Relaxed crystal structures

NaSnAs (P63mc), relaxed in r2SCAN:
{"group": "P6_3mc", "cell": {"a": 4.002, "c": 12.213}, "sites": [["Na", "2a", 0, 0, 0], ["As", "2b", "1/3", "2/3", 0.1622], ["Sn", "2b", "1/3", "2/3", 0.7757]]}

NaSnAs (P63mc), relaxed in r2SCAN:
{"group": "P6_3mc", "cell": {"a": 4.052, "c": 12.733}, "sites": [["Na", "2b", "1/3", "2/3", 0], ["As", "2a", 0, 0, 0.1421], ["Sn", "2b", "1/3", "2/3", 0.7499]]}

NaSnAs (P63mc), relaxed in r2SCAN:
{"group": "P6_3mc", "cell": {"a": 3.998, "c": 12.016}, "sites": [["Na", "2b", "1/3", "2/3", 0], ["As", "2a", 0, 0, 0.1688], ["Sn", "2b", "1/3", "2/3", 0.2846]]}

NaFeAs (P4/nmm), relaxed in PBEsol:
{"group": "P4/nmm", "origin": 2, "cell": {"a": 3.859, "c": 6.912}, "sites": [["Fe", "2a", 0.75, 0.25, 0], ["Na", "2c", 0.25, 0.25, 0.6511], ["As", "2c", 0.25, 0.25, 0.1903]]}

NaRhAs (I4/mmm), relaxed in r2SCAN:
{"group": "I4/mmm", "cell": {"a": 4.015, "c": 13.952}, "sites": [["Rh", "4c", 0, 0.5, 0], ["As", "4e", 0, 0, 0.108], ["Na", "4e", 0, 0, 0.3327]]}

NaPdAs (I4/mmm), relaxed in r2SCAN:
{"group": "I4/mmm", "cell": {"a": 4.339, "c": 12.957}, "sites": [["Pd", "4c", 0, 0.5, 0], ["As", "4e", 0, 0, 0.1043], ["Na", "4e", 0, 0, 0.3405]]}

NaRhAs (Cmcm), relaxed in r2SCAN:
{"group": "Cmcm", "cell": {"a": 3.587, "b": 11.139, "c": 5.644}, "sites": [["Rh", "4a", 0, 0, 0], ["As", "4c", 0, 0.5857, 0.25], ["Na", "4c", 0, 0.3065, 0.25]]}

NaPdAs (Cmcm), relaxed in r2SCAN:
{"group": "Cmcm", "cell": {"a": 3.193, "b": 11.985, "c": 6.04}, "sites": [["Pd", "4a", 0, 0, 0], ["As", "4c", 0, 0.6069, 0.25], ["Na", "4c", 0, 0.3221, 0.25]]}

NaAgAs (Cmcm), relaxed in r2SCAN:
{"group": "Cmcm", "cell": {"a": 3.939, "b": 10.97, "c": 5.979}, "sites": [["Ag", "4a", 0, 0, 0], ["As", "4c", 0, 0.5957, 0.25], ["Na", "4c", 0, 0.3046, 0.25]]}

NaRhAs (P21/c), relaxed in r2SCAN:
{"group": "P2_1/c", "cell": {"a": 5.828, "b": 5.685, "c": 7.075, "beta": 107.58}, "sites": [["Na", "4e", 0.0955, 0.2405, 0.3985], ["Rh", "4e", 0.4988, 0.0003, 0.7057], ["As", "4e", 0.3432, 0.6964, 0.4608]]}

NaRuAs (P21/c), relaxed in r2SCAN:
{"group": "P2_1/c", "cell": {"a": 6.247, "b": 5.515, "c": 6.739, "beta": 105.42}, "sites": [["Na", "4e", 0.1103, 0.2336, 0.4006], ["Ru", "4e", 0.4987, 0.0012, 0.7033], ["As", "4e", 0.3099, 0.7023, 0.4535]]}

NaRhAs (P21/c), relaxed in PBEsol:
{"group": "P2_1/c", "cell": {"a": 5.84, "b": 5.65, "c": 7.033, "beta": 107.33}, "sites": [["Na", "4e", 0.0946, 0.2387, 0.3978], ["Rh", "4e", 0.4987, 0.0004, 0.7055], ["As", "4e", 0.344, 0.6949, 0.4613]]}
